Relaxed structures from a DFT study of Pb on Cu's site at the intrinsic stacking fault on (111) in Cu (Fm-3m)

They can include metastable forms and reference structures, such as a clean host or a free molecule. Learned potentials proposed many of the starting structures, and made any amorphous part.

A guest at one site (Cu131Pb), relaxed in r2SCAN:
132
Lattice="7.5852 -4.3793 0 0 8.7586 0 0 0 22.7193" pbc="T T T"
Cu 5.054 -2.918 2.046
Cu 7.584 -2.919 2.037
Cu 3.791 -0.729 2.041
Cu 6.318 -0.729 2.046
Cu 2.53 1.461 2.037
Cu 5.059 1.462 2.046
Cu 1.264 3.648 2.041
Cu 3.795 3.651 2.046
Cu 6.323 3.65 2.041
Cu 0 5.836 2.046
Cu 2.528 5.836 2.046
Cu 1.264 8.027 2.037
Cu 6.32 -3.646 4.091
Cu 5.047 -1.454 4.1
Cu 7.581 -1.46 4.091
Cu 1.264 0.73 4.08
Cu 3.794 0.734 4.091
Cu 6.321 0.73 4.109
Cu 2.532 2.919 4.091
Cu 5.067 2.925 4.1
Cu 1.264 5.098 4.1
Cu 3.793 5.109 4.109
Cu 0.003 7.296 4.091
Cu 2.526 7.296 4.091
Cu 6.297 -2.176 6.136
Cu 2.53 -0.001 6.131
Cu 1.264 2.191 6.131
Cu 3.817 2.204 6.136
Cu 7.584 4.378 6.131
Cu 1.264 6.541 6.136
Cu 5.048 0.01 6.165
Cu 7.581 -0.012 6.165
Cu 6.334 2.192 6.165
Cu 2.533 4.367 6.165
Cu 5.065 4.389 6.165
Cu 3.78 6.571 6.165
Cu 7.529 -2.887 8.131
Cu 2.585 1.492 8.131
Cu 1.264 7.964 8.131
Cu 5.037 -2.906 8.225
Cu 3.787 -0.726 8.229
Cu 6.3 -0.72 8.225
Cu 5.076 1.473 8.225
Cu 1.264 3.643 8.229
Cu 3.814 3.66 8.225
Cu 6.327 3.653 8.229
Cu 0.002 5.815 8.225
Cu 2.527 5.815 8.225
Cu 5.05 -1.456 10.32
Cu 7.525 -1.374 10.318
Pb 1.264 0.73 10.317
Cu 3.896 0.739 10.318
Cu 6.321 0.73 10.319
Cu 7.541 2.825 10.318
Cu 5.064 2.923 10.32
Cu 2.588 3.005 10.318
Cu 1.264 5.101 10.32
Cu 3.793 5.109 10.319
Cu 6.217 5.118 10.318
Cu 2.572 7.204 10.318
Cu 5.038 -2.909 12.42
Cu 3.789 -0.728 12.417
Cu 6.303 -0.719 12.42
Cu 5.075 1.47 12.42
Cu 1.264 3.645 12.417
Cu 3.811 3.661 12.42
Cu 6.325 3.652 12.417
Cu -0.001 5.818 12.42
Cu 2.529 5.818 12.42
Cu 7.53 -2.888 12.505
Cu 2.584 1.492 12.505
Cu 1.264 7.965 12.505
Cu 2.543 -1.466 14.503
Cu 5.063 -1.464 14.488
Cu 1.264 0.73 14.508
Cu 3.806 0.721 14.503
Cu 6.321 0.73 14.491
Cu 0.001 2.935 14.503
Cu 2.527 2.935 14.503
Cu 5.05 2.916 14.488
Cu 7.571 2.913 14.503
Cu 1.264 5.117 14.488
Cu 3.793 5.109 14.491
Cu 6.308 5.1 14.503
Cu 3.797 -2.191 16.549
Cu 6.324 -2.191 16.548
Cu 5.06 -0.004 16.549
Cu 3.79 2.188 16.548
Cu 6.316 2.189 16.549
Cu 0.001 4.384 16.549
Cu 2.527 4.384 16.549
Cu 5.053 4.376 16.549
Cu 1.264 6.572 16.548
Cu 2.53 -0.001 16.553
Cu 1.264 2.192 16.553
Cu 7.583 4.378 16.553
Cu 5.058 -2.92 18.601
Cu 1.264 -0.73 18.604
Cu 3.794 -0.731 18.603
Cu 6.322 -0.731 18.601
Cu 0 1.46 18.604
Cu 2.528 1.46 18.604
Cu 5.056 1.459 18.601
Cu 3.791 3.649 18.601
Cu 6.32 3.649 18.603
Cu 1.264 3.651 18.603
Cu 0 5.84 18.601
Cu 2.528 5.84 18.601
Cu 6.321 -3.649 20.656
Cu 2.528 -1.46 20.656
Cu 5.056 -1.46 20.655
Cu 1.264 0.73 20.655
Cu 3.793 0.73 20.656
Cu 6.321 0.73 20.655
Cu 0 2.92 20.656
Cu 2.529 2.92 20.656
Cu 5.057 2.92 20.655
Cu 1.264 5.109 20.655
Cu 3.793 5.109 20.655
Cu 0 7.298 20.656
Cu 3.792 -2.19 22.709
Cu 6.319 -2.189 22.709
Cu 0 0 22.706
Cu 2.529 0 22.706
Cu 5.056 0.001 22.709
Cu 1.264 2.19 22.706
Cu 3.794 2.191 22.709
Cu 6.322 2.19 22.709
Cu 0 4.379 22.709
Cu 2.529 4.379 22.709
Cu 5.057 4.38 22.709
Cu 1.264 6.567 22.709

A guest at one site (Cu131Pb), relaxed in r2SCAN:
132
Lattice="7.5852 -4.3793 0 0 8.7586 0 0 0 22.7193" pbc="T T T"
Cu 5.057 -2.92 2.044
Cu 7.584 -2.916 2.027
Cu 3.79 -0.733 2.027
Cu 6.31 -0.724 2.035
Cu 2.528 1.46 2.014
Cu 5.058 1.464 2.027
Cu 1.26 3.649 2.027
Cu 3.797 3.649 2.027
Cu 6.332 3.656 2.035
Cu 0 5.839 2.044
Cu 2.528 5.827 2.035
Cu 1.267 8.025 2.027
Cu 6.329 -3.639 4.101
Cu 5.044 -1.458 4.101
Cu 7.561 -1.446 4.07
Cu 1.263 0.729 4.065
Cu 3.794 0.729 4.065
Cu 6.313 0.74 4.101
Cu 2.528 2.921 4.065
Cu 5.081 2.934 4.07
Cu 1.26 5.097 4.101
Cu 3.797 5.097 4.101
Cu 0.013 7.301 4.101
Cu 2.528 7.271 4.07
Cu 2.528 -0.065 6.066
Cu 1.208 2.222 6.066
Cu 3.849 2.222 6.066
Cu 6.302 -2.177 6.163
Cu 0.005 0.003 6.164
Cu 5.052 0.003 6.164
Cu 7.564 0.01 6.163
Cu 6.34 2.203 6.163
Cu 2.528 4.373 6.164
Cu 5.078 4.389 6.163
Cu 1.266 6.546 6.163
Cu 3.791 6.546 6.163
Pb 2.528 1.46 8.25
Cu 5.057 -2.92 8.252
Cu 7.481 -2.917 8.251
Cu 3.843 -0.821 8.251
Cu 6.319 -0.729 8.253
Cu 5.161 1.462 8.251
Cu 1.21 3.738 8.251
Cu 3.847 3.738 8.251
Cu 6.323 3.651 8.253
Cu 0 5.839 8.252
Cu 2.528 5.836 8.253
Cu 1.214 7.937 8.251
Cu 2.528 -1.458 10.346
Cu 5.073 -1.471 10.346
Cu 6.339 0.721 10.346
Cu 0.002 2.919 10.346
Cu 5.055 2.919 10.346
Cu 7.569 2.908 10.346
Cu 1.263 5.129 10.346
Cu 3.794 5.129 10.346
Cu 6.303 5.101 10.346
Cu 1.208 0.697 10.432
Cu 3.849 0.697 10.432
Cu 2.528 2.985 10.432
Cu 5.057 -2.92 12.424
Cu 7.573 -2.911 12.436
Cu 3.791 -0.745 12.436
Cu 6.314 -0.726 12.422
Cu 2.528 1.46 12.439
Cu 5.069 1.468 12.436
Cu 1.251 3.656 12.436
Cu 3.806 3.656 12.436
Cu 6.328 3.653 12.422
Cu 0 5.839 12.424
Cu 2.528 5.831 12.422
Cu 1.265 8.014 12.436
Cu 5.059 -1.461 14.487
Cu 7.583 -1.459 14.488
Cu 1.262 0.729 14.488
Cu 3.795 0.729 14.488
Cu 6.323 0.729 14.487
Cu 2.528 2.922 14.488
Cu 5.059 2.921 14.488
Cu 7.583 2.918 14.487
Cu 1.264 5.112 14.487
Cu 3.793 5.112 14.487
Cu 6.319 5.108 14.487
Cu 2.528 7.296 14.488
Cu 3.793 -2.189 16.539
Cu 6.321 -2.19 16.539
Cu 2.528 0 16.539
Cu 5.058 -0.001 16.539
Cu 1.264 2.19 16.539
Cu 3.793 2.19 16.539
Cu 6.321 2.189 16.539
Cu 0 4.379 16.539
Cu 2.528 4.381 16.539
Cu 5.056 4.379 16.539
Cu 7.584 4.379 16.539
Cu 1.264 6.569 16.539
Cu 5.057 -2.92 18.592
Cu 1.264 -0.73 18.591
Cu 3.793 -0.73 18.591
Cu 6.321 -0.73 18.592
Cu 0 1.46 18.591
Cu 2.528 1.46 18.59
Cu 5.057 1.46 18.591
Cu 1.264 3.649 18.591
Cu 3.793 3.649 18.591
Cu 6.321 3.649 18.592
Cu 0 5.839 18.592
Cu 2.528 5.839 18.592
Cu 6.321 -3.649 20.645
Cu 5.056 -1.46 20.645
Cu 7.584 -1.459 20.644
Cu 1.264 0.73 20.641
Cu 3.793 0.73 20.641
Cu 6.321 0.731 20.645
Cu 2.528 2.92 20.641
Cu 5.058 2.92 20.644
Cu 1.264 5.109 20.645
Cu 3.793 5.109 20.645
Cu 0.001 7.299 20.645
Cu 2.528 7.297 20.644
Cu 6.318 -2.187 22.701
Cu 0.002 0.001 22.696
Cu 2.528 -0.002 22.691
Cu 5.054 0.001 22.696
Cu 7.582 0.001 22.701
Cu 1.262 2.191 22.691
Cu 3.794 2.191 22.691
Cu 6.324 2.192 22.701
Cu 2.528 4.376 22.696
Cu 5.06 4.381 22.701
Cu 1.265 6.566 22.701
Cu 3.792 6.566 22.701

A guest at one site (Cu131Pb), relaxed in r2SCAN:
132
Lattice="7.5852 -4.3793 0 0 8.7586 0 0 0 22.7193" pbc="T T T"
Cu 5.032 -2.905 2.006
Cu 1.266 -0.731 2
Cu 3.785 -0.72 2.036
Cu 6.316 -0.742 2.036
Cu 0 1.462 2
Cu 2.553 1.474 2.006
Cu 5.069 1.462 2.036
Cu 1.269 3.638 2.036
Cu 6.319 3.648 2
Cu 3.8 3.659 2.036
Cu 0 5.811 2.006
Cu 2.516 5.841 2.036
Cu 6.265 -3.617 4.001
Cu 1.321 0.762 4.001
Cu 0 7.234 4.001
Cu 2.524 -1.457 4.099
Cu 5.037 -1.45 4.098
Cu 3.811 0.742 4.098
Cu 6.322 0.708 4.098
Cu 0 2.914 4.099
Cu 2.548 2.929 4.098
Cu 5.062 2.922 4.099
Cu 1.263 5.087 4.098
Cu 3.774 5.122 4.098
Cu 3.792 -2.189 6.188
Cu 6.269 -2.1 6.188
Pb 0 0 6.186
Cu 2.632 0.001 6.188
Cu 5.057 0 6.188
Cu 6.27 2.1 6.188
Cu 3.793 2.19 6.188
Cu 1.317 2.279 6.188
Cu 0 4.378 6.188
Cu 2.528 4.379 6.188
Cu 4.953 4.38 6.188
Cu 1.315 6.479 6.188
Cu 5.06 -2.922 8.276
Cu 3.811 -0.741 8.277
Cu 6.322 -0.708 8.277
Cu 5.038 1.45 8.277
Cu 2.525 1.458 8.276
Cu 3.774 3.638 8.277
Cu 1.263 3.671 8.277
Cu 0 5.843 8.276
Cu 2.547 5.829 8.277
Cu 1.321 -0.763 8.369
Cu 0 1.525 8.369
Cu 6.264 3.617 8.369
Cu 5.067 -1.461 10.343
Cu 3.787 0.721 10.343
Cu 6.316 0.739 10.343
Cu 2.518 2.919 10.343
Cu 1.269 5.119 10.343
Cu 3.799 5.101 10.343
Cu 6.32 -3.649 10.372
Cu 2.55 -1.472 10.371
Cu 1.266 0.731 10.372
Cu 0 2.945 10.371
Cu 5.035 2.907 10.371
Cu 0 7.297 10.372
Cu 5.054 -2.918 12.418
Cu 1.267 -0.732 12.426
Cu 3.796 -0.729 12.419
Cu 6.318 -0.727 12.419
Cu 0 1.464 12.426
Cu 2.532 1.462 12.418
Cu 5.056 1.456 12.419
Cu 6.318 3.648 12.426
Cu 1.267 3.652 12.419
Cu 3.789 3.65 12.419
Cu 0 5.835 12.418
Cu 2.53 5.835 12.419
Cu 6.32 -3.649 14.478
Cu 2.531 -1.461 14.477
Cu 5.057 -1.46 14.476
Cu 1.265 0.73 14.478
Cu 3.792 0.729 14.476
Cu 6.321 0.731 14.476
Cu 0 2.922 14.477
Cu 2.528 2.919 14.476
Cu 5.055 2.918 14.477
Cu 1.264 5.11 14.476
Cu 3.793 5.109 14.476
Cu 0 7.298 14.478
Cu 3.793 -2.19 16.528
Cu 6.321 -2.189 16.528
Cu 0 0 16.527
Cu 2.529 0 16.528
Cu 5.057 0 16.528
Cu 1.264 2.19 16.528
Cu 3.792 2.189 16.528
Cu 6.321 2.19 16.528
Cu 0 4.38 16.528
Cu 2.528 4.379 16.528
Cu 5.056 4.379 16.528
Cu 1.265 6.569 16.528
Cu 5.056 -2.919 18.581
Cu 1.264 -0.73 18.578
Cu 3.792 -0.729 18.581
Cu 6.321 -0.73 18.581
Cu 0 1.46 18.578
Cu 2.53 1.46 18.581
Cu 5.057 1.46 18.581
Cu 1.265 3.649 18.581
Cu 3.793 3.65 18.581
Cu 6.321 3.649 18.578
Cu 0 5.838 18.581
Cu 2.528 5.839 18.581
Cu 6.319 -3.648 20.627
Cu 2.526 -1.458 20.631
Cu 5.054 -1.459 20.636
Cu 1.266 0.731 20.627
Cu 3.795 0.732 20.636
Cu 6.322 0.727 20.636
Cu 0 2.917 20.631
Cu 2.532 2.921 20.636
Cu 5.059 2.921 20.631
Cu 1.264 5.106 20.636
Cu 3.79 5.111 20.636
Cu 0 7.297 20.627
Cu 3.782 -2.183 22.69
Cu 6.317 -2.19 22.681
Cu 0 0 22.669
Cu 2.53 0.004 22.681
Cu 5.057 0 22.698
Cu 1.268 2.189 22.681
Cu 3.803 2.196 22.69
Cu 6.324 2.186 22.681
Cu 0 4.367 22.69
Cu 2.528 4.379 22.698
Cu 5.055 4.383 22.681
Cu 1.262 6.566 22.681

A guest at one site (Cu131Pb), relaxed in r2SCAN:
132
Lattice="7.5852 -4.3793 0 0 8.7586 0 0 0 22.7193" pbc="T T T"
Cu 5.057 -2.92 2.059
Cu 7.481 -2.92 2.059
Cu 3.845 -0.82 2.059
Cu 6.321 -0.73 2.059
Pb 2.528 1.46 2.059
Cu 5.161 1.46 2.059
Cu 6.321 3.649 2.059
Cu 1.212 3.74 2.059
Cu 3.845 3.74 2.059
Cu 0 5.839 2.059
Cu 2.528 5.839 2.059
Cu 1.212 7.938 2.059
Cu 2.528 -1.454 4.148
Cu 5.077 -1.47 4.149
Cu 6.34 0.718 4.149
Cu 0.005 2.917 4.148
Cu 5.052 2.917 4.148
Cu 7.565 2.91 4.149
Cu 1.266 5.131 4.149
Cu 3.791 5.131 4.149
Cu 6.302 5.097 4.149
Cu 1.208 0.697 4.244
Cu 3.849 0.697 4.244
Cu 2.528 2.984 4.244
Cu 3.797 -2.178 6.21
Cu 6.329 -2.199 6.21
Cu 2.528 -0.002 6.245
Cu 5.081 -0.014 6.24
Cu 1.263 2.19 6.245
Cu 3.794 2.19 6.245
Cu 6.313 2.18 6.21
Cu 0.012 4.377 6.21
Cu 2.528 4.407 6.24
Cu 5.044 4.377 6.21
Cu 7.561 4.365 6.24
Cu 1.26 6.581 6.21
Cu 5.057 -2.92 8.267
Cu 7.584 -2.923 8.283
Cu 3.797 -0.729 8.283
Cu 6.331 -0.736 8.275
Cu 2.528 1.46 8.295
Cu 5.058 1.456 8.283
Cu 6.311 3.643 8.275
Cu 1.267 3.653 8.283
Cu 3.79 3.653 8.283
Cu 0 5.839 8.267
Cu 2.528 5.851 8.275
Cu 1.26 8.029 8.283
Cu 2.528 -1.458 10.337
Cu 5.06 -1.461 10.332
Cu 1.262 0.729 10.34
Cu 3.794 0.729 10.34
Cu 6.323 0.728 10.332
Cu 0.002 2.918 10.337
Cu 2.528 2.922 10.34
Cu 5.055 2.918 10.337
Cu 7.582 2.919 10.332
Cu 1.265 5.112 10.332
Cu 3.792 5.112 10.332
Cu 6.319 5.107 10.332
Cu 5.057 -2.92 12.397
Cu 7.583 -2.919 12.398
Cu 3.793 -0.731 12.398
Cu 6.32 -0.73 12.397
Cu 2.528 1.46 12.399
Cu 5.058 1.46 12.398
Cu 6.321 3.65 12.397
Cu 1.263 3.651 12.398
Cu 3.794 3.651 12.398
Cu 0 5.839 12.397
Cu 2.528 5.838 12.397
Cu 1.263 8.027 12.398
Cu 6.321 -3.649 14.455
Cu 5.056 -1.46 14.455
Cu 7.584 -1.459 14.454
Cu 1.264 0.73 14.451
Cu 3.793 0.73 14.451
Cu 6.321 0.73 14.455
Cu 2.528 2.92 14.451
Cu 5.058 2.92 14.454
Cu 1.264 5.109 14.455
Cu 3.793 5.109 14.455
Cu 0 7.299 14.455
Cu 2.528 7.297 14.454
Cu 6.318 -2.188 16.509
Cu 0.002 0.001 16.504
Cu 2.528 -0.002 16.5
Cu 5.055 0.001 16.504
Cu 7.582 0.001 16.509
Cu 1.263 2.191 16.5
Cu 3.794 2.191 16.5
Cu 6.323 2.192 16.509
Cu 2.528 4.377 16.504
Cu 5.06 4.38 16.509
Cu 1.265 6.566 16.509
Cu 3.792 6.566 16.509
Cu 2.528 1.46 18.541
Cu 5.057 -2.92 18.57
Cu 7.584 -2.916 18.554
Cu 3.79 -0.733 18.554
Cu 6.31 -0.724 18.562
Cu 5.058 1.464 18.554
Cu 1.26 3.649 18.554
Cu 3.797 3.649 18.554
Cu 6.332 3.656 18.562
Cu 0 5.839 18.57
Cu 2.528 5.827 18.562
Cu 1.267 8.025 18.554
Cu 6.329 -3.64 20.627
Cu 5.044 -1.458 20.627
Cu 7.561 -1.446 20.597
Cu 1.263 0.729 20.592
Cu 3.794 0.729 20.592
Cu 6.313 0.74 20.627
Cu 2.528 2.921 20.592
Cu 5.081 2.933 20.597
Cu 1.26 5.097 20.627
Cu 3.797 5.097 20.627
Cu 0.012 7.301 20.627
Cu 2.528 7.271 20.597
Cu 2.528 -0.065 22.593
Cu 1.208 2.222 22.593
Cu 3.849 2.222 22.593
Cu 6.302 -2.177 22.688
Cu 0.005 0.003 22.689
Cu 5.052 0.003 22.689
Cu 7.565 0.01 22.688
Cu 6.34 2.202 22.688
Cu 2.528 4.374 22.689
Cu 5.077 4.389 22.688
Cu 1.266 6.547 22.688
Cu 3.791 6.547 22.688

A guest at one site (Cu131Pb), relaxed in r2SCAN:
132
Lattice="7.5852 -4.3793 0 0 8.7586 0 0 0 22.7193" pbc="T T T"
Cu 5.061 -2.922 2.084
Cu 3.811 -0.742 2.085
Cu 6.322 -0.708 2.085
Cu 5.037 1.45 2.085
Cu 2.524 1.457 2.084
Cu 3.774 3.637 2.085
Cu 1.263 3.672 2.085
Cu 0 5.844 2.084
Cu 2.548 5.829 2.085
Cu 1.32 -0.762 2.181
Cu 0 1.525 2.181
Cu 6.265 3.617 2.181
Cu 5.069 -1.462 4.147
Cu 3.785 0.72 4.147
Cu 6.316 0.742 4.147
Cu 2.516 2.918 4.147
Cu 1.269 5.121 4.147
Cu 3.8 5.099 4.147
Cu 6.319 -3.649 4.182
Cu 2.552 -1.474 4.177
Cu 1.266 0.731 4.182
Cu 0 2.947 4.177
Cu 5.033 2.906 4.177
Cu 0 7.297 4.182
Cu 3.803 -2.196 6.211
Cu 6.324 -2.186 6.22
Cu 0 0 6.232
Cu 2.53 -0.004 6.22
Cu 5.057 0 6.203
Cu 1.262 2.193 6.22
Cu 3.782 2.184 6.211
Cu 6.317 2.19 6.22
Cu 0 4.391 6.211
Cu 2.528 4.379 6.203
Cu 5.055 4.375 6.22
Cu 1.268 6.57 6.22
Cu 5.059 -2.921 8.269
Cu 1.266 -0.731 8.273
Cu 3.795 -0.732 8.264
Cu 6.321 -0.727 8.264
Cu 0 1.462 8.273
Cu 2.526 1.459 8.269
Cu 5.054 1.459 8.264
Cu 3.79 3.647 8.264
Cu 6.319 3.648 8.273
Cu 1.264 3.653 8.264
Cu 0 5.841 8.269
Cu 2.531 5.838 8.264
Cu 6.32 -3.649 10.325
Cu 2.53 -1.461 10.323
Cu 5.057 -1.459 10.323
Cu 1.265 0.73 10.325
Cu 3.793 0.729 10.323
Cu 6.32 0.73 10.323
Cu 0 2.921 10.323
Cu 2.528 2.92 10.323
Cu 5.055 2.919 10.323
Cu 1.265 5.109 10.323
Cu 3.793 5.109 10.323
Cu 0 7.298 10.325
Cu 5.055 -2.919 12.386
Cu 1.265 -0.73 12.384
Cu 3.793 -0.729 12.387
Cu 6.32 -0.73 12.387
Cu 0 1.46 12.384
Cu 2.53 1.461 12.386
Cu 5.057 1.459 12.387
Cu 1.265 3.649 12.387
Cu 3.793 3.65 12.387
Cu 6.32 3.649 12.384
Cu 0 5.837 12.386
Cu 2.528 5.839 12.387
Cu 6.319 -3.648 14.437
Cu 2.526 -1.459 14.441
Cu 5.054 -1.459 14.446
Cu 1.266 0.731 14.437
Cu 3.795 0.732 14.446
Cu 6.321 0.727 14.446
Cu 0 2.917 14.441
Cu 2.531 2.921 14.446
Cu 5.059 2.921 14.441
Cu 1.264 5.106 14.446
Cu 3.79 5.111 14.446
Cu 0 7.297 14.437
Cu 3.782 -2.184 16.498
Cu 6.317 -2.19 16.49
Cu 0 0 16.477
Cu 2.53 0.004 16.49
Cu 5.057 0 16.506
Cu 1.268 2.189 16.49
Cu 3.803 2.196 16.498
Cu 6.324 2.186 16.49
Cu 0 4.367 16.498
Cu 2.528 4.379 16.506
Cu 5.055 4.383 16.49
Cu 1.262 6.566 16.49
Cu 5.033 -2.906 18.533
Cu 1.266 -0.731 18.528
Cu 0 1.461 18.528
Cu 2.552 1.474 18.533
Cu 6.319 3.649 18.528
Cu 0 5.811 18.533
Cu 3.785 -0.72 18.563
Cu 6.316 -0.742 18.563
Cu 5.069 1.462 18.563
Cu 1.269 3.638 18.563
Cu 3.8 3.659 18.563
Cu 2.516 5.841 18.563
Cu 6.265 -3.617 20.529
Cu 1.32 0.762 20.529
Cu 0 7.234 20.529
Cu 2.524 -1.457 20.625
Cu 5.037 -1.45 20.624
Cu 3.811 0.742 20.624
Cu 6.322 0.708 20.624
Cu 0 2.914 20.625
Cu 2.548 2.929 20.624
Cu 5.061 2.922 20.625
Cu 1.263 5.087 20.624
Cu 3.774 5.121 20.624
Cu 3.793 -2.19 22.714
Cu 6.269 -2.1 22.714
Pb 0 0 22.714
Cu 2.632 0 22.714
Cu 5.057 0 22.714
Cu 6.269 2.1 22.714
Cu 3.793 2.19 22.714
Cu 1.316 2.28 22.714
Cu 0 4.379 22.714
Cu 2.528 4.379 22.714
Cu 4.953 4.379 22.714
Cu 1.316 6.479 22.714
